Relaxed structures from a DFT study of these cases, among others:
- the reaction ZrCl3* + F* + HCl(g) → ZrCl4* + HF(g) at a top Zr atom (originally bonded to 6 F) on β-ZrF4(-111)
- the reaction ZrCl4* → Zr vacancy + ZrCl4(g) at a top Zr atom (originally bonded to 6 F) on β-ZrF4(-111)
- the reaction Zr* + 4 F* → Zr vacancy + ZrF4(g) at a top Zr atom (originally bonded to 6 F) on β-ZrF4(-111)
- the reaction Zr* + 4 F* + 4 HCl(g) → Zr vacancy + ZrCl4(g) + 4 HF(g) at a top Zr atom (originally bonded to 6 F) on β-ZrF4(-111)
- the etch reaction ZrF4(s) + 4 HCl(g) → ZrCl4(g) + 4 HF(g) of bulk ZrF4 (C2/c)
- the reaction ZrCl3* + F* + SiCl4(g) → ZrCl4* + SiFCl3(g) at a top Zr atom (originally bonded to 6 F) on β-ZrF4(-111)
- the reaction Zr* + 4 F* + 4 SiCl4(g) → Zr vacancy + ZrCl4(g) + 4 SiFCl3(g) at a top Zr atom (originally bonded to 6 F) on β-ZrF4(-111)
- a top Zr atom (originally bonded to 6 F) carrying 3 Cl (the surface has 3 F fewer) on β-ZrF4(-111)

They can include metastable forms and reference structures, such as a clean host or a free molecule. Learned potentials proposed many of the starting structures, and made any amorphous part.

A slab (Cl4F104Zr27), relaxed in r2SCAN+rVV10 with the first 40 atoms held:
135
Lattice="12.5928 0 0 -5.6259 14.2797 0 0 0 30" pbc="T T F"
F 6.562 5.092 6
F 6.148 13.282 6.018
F -0.37 8.184 6.238
F 1.135 10.67 6.421
F 6.27 8.835 6.526
F -0.159 4.394 6.559
F 0.443 13.901 6.705
F 3.51 0.959 6.776
F 0.489 1.557 6.794
F 4.364 11.042 6.801
F -3.847 11.376 6.829
F 8.179 2.036 6.931
F 2.119 6.652 6.933
F -2.265 6.295 7.135
F 5.268 2.695 7.272
Zr 12.093 0.12 7.498
Zr 0.02 9.569 7.461
F -1.667 10.677 7.642
F 10.385 1.208 7.726
Zr 5.885 4.556 7.659
F 4.163 5.598 7.713
Zr 5.387 9.849 7.846
Zr 4.942 0.502 7.925
Zr -1.109 5.087 8.024
F 9.955 3.728 8.215
F 3.912 8.376 8.154
F -2.123 13.208 8.306
F -4.617 13.315 8.34
F 6.993 10.913 8.529
F 7.528 3.866 8.616
F 1.436 8.527 8.563
Zr -3.421 11.593 8.655
F 5.202 13.104 8.728
Zr 8.681 2.07 8.759
F 0.542 6.084 8.799
Zr 2.582 6.747 8.757
F -1.248 8.412 8.835
F 6.688 1.378 8.873
F 6.454 6.139 8.859
F 0.396 10.797 9.154
F 6.284 8.585 9.308
F -3.426 9.602 9.374
F 0.067 13.39 9.421
F 8.819 0.097 9.469
F -0.147 1 9.504
F -0.333 3.637 9.453
F 4.412 10.84 9.543
F 3.954 1.581 9.57
F 4.998 3.986 9.554
F 2.646 4.775 9.665
F -1.959 6.085 9.774
F 4.33 6.819 10.069
F 8.285 7.264 10.127
F 10.34 2.132 10.232
F -1.761 11.538 10.162
F 2.163 12.14 10.179
Zr -2.434 8.018 10.392
Zr 4.084 12.697 10.389
F -4.271 12.07 10.612
F 1.66 2.634 10.684
Zr 6.247 7.144 10.71
F 7.918 2.655 10.782
Zr 3.63 3.186 10.808
F 1.869 7.239 10.786
Zr 0.155 11.9 10.821
Zr -0.364 2.293 11.061
F -0.497 7.967 11.085
F 5.956 12.857 11.131
F 6.766 5.171 11.218
F 0.871 9.936 11.407
F 5.572 2.839 11.609
F 5.682 9.01 11.564
F -0.865 4.197 11.82
F -2.543 9.39 11.806
F -0.427 13.746 11.774
F 0.371 0.516 11.92
F 3.658 14.051 11.919
F 4.027 11.331 11.995
F 9.181 4.38 12.058
F 3.52 4.68 12.135
F -2.6 6.795 12.137
F 3.153 8.926 12.164
F 3.468 1.729 12.289
F 5.052 6.712 12.413
F 7.449 7.389 12.412
Zr 1.068 8.173 12.443
F -3.048 13.636 12.358
Zr 7.265 3.633 12.481
F -0.959 11.359 12.494
F 1.449 12.082 12.506
Zr -5.016 12.781 12.531
F 10.88 1.825 12.605
F -0.117 6.448 12.909
F 0.741 2.795 13.099
F 6.301 11.146 13.072
F -3.759 11.178 13.052
Zr 4.749 9.718 13.233
F 8.179 2.014 13.313
Zr -1.841 5.249 13.284
F 2.296 6.73 13.397
Zr 4.242 0 13.493
F -0.721 8.83 13.524
F 5.543 4.274 13.629
F 5.562 13.556 13.592
F 5.493 1.428 13.849
F 7.801 5.182 13.847
Zr 9.778 0.638 13.894
F 1.603 9.596 13.93
Zr 4.073 5.814 14.046
Zr -2.106 10.375 13.977
F 9.086 8.765 14.058
F 6.452 8.914 14.221
F 10.146 3.697 14.254
F 4.117 8.137 14.321
F -4.704 13.212 14.34
F 2.907 13.316 14.271
F 2.834 4.072 14.408
F -2.057 12.538 14.394
F 0.29 13.302 14.402
Zr 7.775 7.257 14.514
F 3.657 10.872 14.504
Zr 1.598 11.661 14.566
F 9.757 6.424 14.653
F 5.912 6.44 14.871
F -0.236 10.869 14.951
Zr 1.239 2.96 15.118
Cl 2.847 1.014 15.342
Cl -0.137 5.045 15.277
Cl 11.96 1.441 15.498
F 9.15 1.12 15.604
F 3.568 6 15.847
F -2.603 10.331 15.789
F 7.884 7.536 16.361
F 1.908 11.831 16.407
Cl 1.702 3.347 17.379

A slab (Cl4F104Zr27), relaxed in r2SCAN+rVV10 with the first 40 atoms held:
135
Lattice="12.5928 0 0 -5.6259 14.2797 0 0 0 30" pbc="T T F"
F 6.562 5.092 6
F 6.148 13.282 6.018
F -0.37 8.184 6.238
F 1.135 10.67 6.421
F 6.27 8.835 6.526
F -0.159 4.394 6.559
F 0.443 13.901 6.705
F 3.51 0.959 6.776
F 0.489 1.557 6.794
F 4.364 11.042 6.801
F -3.847 11.376 6.829
F 8.179 2.036 6.931
F 2.119 6.652 6.933
F -2.265 6.295 7.135
F 5.268 2.695 7.272
Zr 12.093 0.12 7.498
Zr 0.02 9.569 7.461
F -1.667 10.677 7.642
F 10.385 1.208 7.726
Zr 5.885 4.556 7.659
F 4.163 5.598 7.713
Zr 5.387 9.849 7.846
Zr 4.942 0.502 7.925
Zr -1.109 5.087 8.024
F 9.955 3.728 8.215
F 3.912 8.376 8.154
F -2.123 13.208 8.306
F -4.617 13.315 8.34
F 6.993 10.913 8.529
F 7.528 3.866 8.616
F 1.436 8.527 8.563
Zr -3.421 11.593 8.655
F 5.202 13.104 8.728
Zr 8.681 2.07 8.759
F 0.542 6.084 8.799
Zr 2.582 6.747 8.757
F -1.248 8.412 8.835
F 6.688 1.378 8.873
F 6.454 6.139 8.859
F 0.396 10.797 9.154
F 6.299 8.59 9.308
F 8.799 0.075 9.426
F -0.094 1.05 9.437
F -3.415 9.614 9.39
F 0.063 13.391 9.435
F 3.975 1.612 9.547
F -0.329 3.678 9.473
F 4.388 10.825 9.532
F 5.021 4.007 9.577
F 2.67 4.804 9.704
F -1.958 6.076 9.771
F 4.337 6.837 10.073
F 8.305 7.264 10.112
F 10.363 2.114 10.158
F -1.773 11.544 10.159
F 2.15 12.118 10.178
Zr -2.419 8 10.42
Zr 4.062 12.689 10.372
F 1.69 2.642 10.644
Zr 6.26 7.148 10.706
F -4.263 12.066 10.681
F 7.945 2.638 10.768
Zr 3.66 3.195 10.824
F 1.865 7.249 10.807
Zr 0.139 11.896 10.826
Zr -0.349 2.301 11.017
F -0.496 7.869 11.138
F 5.973 12.668 11.071
F 6.84 5.188 11.194
F 0.79 9.916 11.434
F 5.619 2.846 11.634
F 5.664 9.02 11.556
F 0.27 0.394 11.763
F -2.544 9.4 11.811
F -0.468 13.757 11.784
F -0.739 4.198 11.9
F 3.67 14.06 11.857
F 9.277 4.32 11.999
F 4.01 11.333 12.003
F 3.522 1.667 12.2
F 3.519 4.611 12.237
F -2.568 6.742 12.164
F 3.135 8.938 12.175
F 5.079 6.682 12.411
F 7.474 7.462 12.384
F 10.81 1.879 12.481
Zr 7.336 3.655 12.46
Zr 1.065 8.151 12.49
F -1.012 11.424 12.506
F 1.431 12.076 12.495
Zr 7.518 12.766 12.501
F -3.162 13.646 12.458
F 0.756 2.434 12.958
F 6.308 11.163 13.125
F -0.132 6.497 13.156
Zr 4.747 9.726 13.225
F -3.792 11.254 13.185
F 8.131 1.958 13.302
Zr -1.84 5.165 13.356
F 2.347 6.718 13.401
F 5.549 13.564 13.413
Zr 4.243 0.027 13.518
F -0.721 8.898 13.536
F 5.696 4.311 13.605
F 7.922 5.282 13.744
Zr 9.808 0.701 13.87
F 1.616 9.612 13.947
F 5.386 1.471 14.027
Zr -2.076 10.421 14.02
Zr 4.126 5.837 14.099
F -3.448 8.803 14.073
F 6.484 8.925 14.201
F 2.953 13.339 14.225
F 9.92 3.662 14.268
F 4.155 8.164 14.307
F 0.339 13.338 14.377
Zr 7.841 7.292 14.489
F 3.68 10.889 14.517
F -2.028 12.601 14.471
Zr 1.641 11.699 14.561
F 2.814 0.987 14.656
F 9.851 6.435 14.703
F 11.607 1.49 14.792
Cl 3.037 3.668 14.941
F 5.988 6.449 14.864
Cl -4.843 13.52 14.943
Zr 0.991 1.989 14.973
F -0.206 10.921 14.956
Cl -0.087 4.397 15.118
F 9.256 1.082 15.625
F -2.571 10.377 15.833
F 3.625 6.248 15.862
F 7.933 7.568 16.337
F 1.929 11.894 16.402
Cl 1.028 1.907 17.293

A slab (Cl4F104Zr27), relaxed in r2SCAN+rVV10 with the first 40 atoms held:
135
Lattice="12.5928 0 0 -5.6259 14.2797 0 0 0 30" pbc="T T F"
F 6.562 5.092 6
F 6.148 13.282 6.018
F -0.37 8.184 6.238
F 1.135 10.67 6.421
F 6.27 8.835 6.526
F -0.159 4.394 6.559
F 0.443 13.901 6.705
F 3.51 0.959 6.776
F 0.489 1.557 6.794
F 4.364 11.042 6.801
F -3.847 11.376 6.829
F 8.179 2.036 6.931
F 2.119 6.652 6.933
F -2.265 6.295 7.135
F 5.268 2.695 7.272
Zr 12.093 0.12 7.498
Zr 0.02 9.569 7.461
F -1.667 10.677 7.642
F 10.385 1.208 7.726
Zr 5.885 4.556 7.659
F 4.163 5.598 7.713
Zr 5.387 9.849 7.846
Zr 4.942 0.502 7.925
Zr -1.109 5.087 8.024
F 9.955 3.728 8.215
F 3.912 8.376 8.154
F -2.123 13.208 8.306
F -4.617 13.315 8.34
F 6.993 10.913 8.529
F 7.528 3.866 8.616
F 1.436 8.527 8.563
Zr -3.421 11.593 8.655
F 5.202 13.104 8.728
Zr 8.681 2.07 8.759
F 0.542 6.084 8.799
Zr 2.582 6.747 8.757
F -1.248 8.412 8.835
F 6.688 1.378 8.873
F 6.454 6.139 8.859
F 0.396 10.797 9.154
F 6.252 8.577 9.346
F -0.323 3.606 9.405
F -3.43 9.598 9.375
F 8.822 0.105 9.479
F -0.173 0.968 9.504
F 3.969 1.596 9.546
F 4.393 10.831 9.536
F 0.051 13.415 9.456
F 4.989 4.015 9.558
F 2.624 4.775 9.651
F -1.948 6.106 9.77
F 4.331 6.795 10.082
F 8.279 7.264 10.142
F 10.325 2.132 10.212
F -1.765 11.52 10.163
F 2.151 12.164 10.184
Zr -2.44 8.029 10.381
Zr 4.083 12.684 10.387
F 1.655 2.577 10.591
F -4.261 12.057 10.611
Zr 6.247 7.104 10.735
Zr 3.597 3.192 10.782
F 1.87 7.268 10.752
Zr 0.148 11.903 10.83
F 7.962 2.748 10.856
Zr -0.376 2.287 11.039
F -0.503 8.159 11.078
F 5.96 12.792 11.108
F 6.865 5.144 11.285
F 1.026 9.992 11.367
F 5.552 2.873 11.591
F 5.687 8.939 11.622
F -0.98 4.199 11.699
F -0.552 13.664 11.824
F 0.307 0.492 11.924
F -2.633 9.327 11.86
F 3.651 14.016 11.928
F 4.02 11.31 11.994
F 3.421 4.652 12.141
F -2.543 6.771 12.108
F 3.466 1.724 12.226
F 3.179 8.91 12.154
F 5.055 6.618 12.432
F 7.47 7.334 12.442
Zr 1.106 8.24 12.399
F -3.112 13.669 12.375
F -0.918 11.179 12.465
F 1.418 12.152 12.527
Zr -5.026 12.76 12.536
F 10.831 1.798 12.585
Zr 7.2 3.57 12.577
F 9.273 4.267 12.567
F -0.012 6.361 12.566
F 0.701 2.834 12.924
F -3.757 11.135 13.043
F 6.317 11.082 13.061
F 8.193 1.977 13.349
Zr -1.638 5.353 13.27
Zr 4.742 9.721 13.261
F 2.271 6.786 13.378
Zr 4.165 0.064 13.534
F -0.699 8.709 13.55
F 5.553 13.437 13.54
F 5.555 1.422 13.74
F 5.362 4.204 13.69
Zr 9.821 0.578 13.897
F 1.594 9.649 13.893
F 7.573 5.093 13.967
Zr -2.128 10.31 13.961
Zr 3.983 5.779 14.06
F 9.12 8.639 14.145
F -1.33 3.621 14.313
F 4.09 8.141 14.327
F 6.45 8.874 14.261
F -2.044 12.521 14.303
F 2.896 13.325 14.335
F 2.496 4.194 14.391
F -4.712 13.101 14.362
Zr 7.698 7.181 14.544
F 3.637 10.887 14.506
F 0.251 13.328 14.478
F 9.654 6.2 14.583
Zr 1.546 11.695 14.582
F 5.809 6.443 14.916
F -0.273 10.835 14.944
Zr 0.763 3.227 14.996
Cl 2.723 1.285 15.148
Cl 0.015 5.712 15.27
Cl 12.031 1.16 15.4
F 9.2 1.217 15.565
F -2.666 10.376 15.759
F 3.51 5.951 15.869
F 7.907 7.382 16.394
F 1.87 11.795 16.426
Cl 1.212 3.353 17.281

A slab (Cl4F104Zr27), relaxed in r2SCAN+rVV10 with the first 40 atoms held:
135
Lattice="12.5928 0 0 -5.6259 14.2797 0 0 0 30" pbc="T T F"
F 6.562 5.092 6
F 6.148 13.282 6.018
F -0.37 8.184 6.238
F 1.135 10.67 6.421
F 6.27 8.835 6.526
F -0.159 4.394 6.559
F 0.443 13.901 6.705
F 3.51 0.959 6.776
F 0.489 1.557 6.794
F 4.364 11.042 6.801
F -3.847 11.376 6.829
F 8.179 2.036 6.931
F 2.119 6.652 6.933
F -2.265 6.295 7.135
F 5.268 2.695 7.272
Zr 12.093 0.12 7.498
Zr 0.02 9.569 7.461
F -1.667 10.677 7.642
F 10.385 1.208 7.726
Zr 5.885 4.556 7.659
F 4.163 5.598 7.713
Zr 5.387 9.849 7.846
Zr 4.942 0.502 7.925
Zr -1.109 5.087 8.024
F 9.955 3.728 8.215
F 3.912 8.376 8.154
F -2.123 13.208 8.306
F -4.617 13.315 8.34
F 6.993 10.913 8.529
F 7.528 3.866 8.616
F 1.436 8.527 8.563
Zr -3.421 11.593 8.655
F 5.202 13.104 8.728
Zr 8.681 2.07 8.759
F 0.542 6.084 8.799
Zr 2.582 6.747 8.757
F -1.248 8.412 8.835
F 6.688 1.378 8.873
F 6.454 6.139 8.859
F 0.396 10.797 9.154
F 6.306 8.595 9.304
F 8.8 0.079 9.428
F -3.413 9.597 9.371
F -0.106 1.062 9.463
F 3.948 1.623 9.544
F -0.368 3.682 9.52
F 4.378 10.83 9.531
F 0.047 13.405 9.451
F 5.024 4.007 9.591
F 2.676 4.8 9.723
F -1.975 6.065 9.767
F 4.336 6.833 10.057
F 8.298 7.265 10.111
F 10.352 2.092 10.236
F -1.77 11.54 10.171
F 2.134 12.135 10.191
Zr -2.425 7.996 10.398
Zr 4.058 12.69 10.363
F -4.286 12.023 10.595
F 1.664 2.677 10.726
F 7.947 2.663 10.738
Zr 6.258 7.147 10.692
Zr 3.658 3.186 10.84
F 1.874 7.263 10.789
Zr 0.127 11.904 10.837
Zr -0.363 2.286 11.077
F -0.501 7.816 11.121
F 5.94 12.763 11.076
F 6.886 5.195 11.163
F 0.733 9.904 11.423
F 5.606 8.987 11.539
F 5.617 2.828 11.644
F 0.306 0.437 11.82
F -2.5 9.39 11.78
F -0.429 13.769 11.824
F 3.616 14.058 11.872
F -0.718 4.187 11.965
F 4.01 11.347 11.996
F 9.323 4.286 12.052
F 3.507 1.663 12.213
F -2.603 6.739 12.16
F 3.088 8.983 12.18
F 3.487 4.579 12.293
F -3.093 13.575 12.31
Zr 7.346 3.671 12.436
F 5.075 6.641 12.373
F 7.441 7.451 12.388
Zr 1.048 8.156 12.468
F -1.018 11.45 12.54
F 1.427 12.012 12.507
Zr 7.541 12.748 12.492
F 10.848 1.836 12.622
F 6.309 11.107 13.043
F 0.748 2.493 13.11
F -0.14 6.5 13.149
F -3.77 11.166 13.056
Zr 4.74 9.747 13.21
F 8.129 1.988 13.254
F 2.333 6.708 13.345
Zr -1.832 5.221 13.362
F -0.751 8.879 13.514
F 5.508 13.494 13.477
Zr -1.482 14.234 13.517
F 5.746 4.34 13.555
F 7.967 5.286 13.761
Zr 9.724 0.595 13.858
F 9.112 8.771 14.007
F 1.558 9.565 13.975
Zr -2.121 10.393 14.001
Zr 4.121 5.877 14.073
F 5.221 1.391 14.154
F 4.162 8.13 14.246
F 6.466 8.917 14.216
F 2.897 13.241 14.227
F -4.771 13.206 14.307
F 10.083 3.734 14.374
F 0.262 13.261 14.377
Zr 7.825 7.289 14.494
F 3.629 10.832 14.513
F -2.143 12.564 14.496
F 2.551 0.877 14.576
Zr 1.563 11.638 14.581
F 9.87 6.476 14.723
F 5.962 6.432 14.884
Cl 3.429 3.601 15.032
F -0.28 10.871 14.999
Zr 1.23 2.39 15.117
Cl 0.111 4.621 15.226
F 8.944 1.093 15.507
Cl 11.712 1.185 15.509
F 3.462 6.294 15.787
F -2.66 10.307 15.801
F 7.92 7.563 16.341
F 1.899 11.824 16.416
Cl 1.587 2.118 17.415
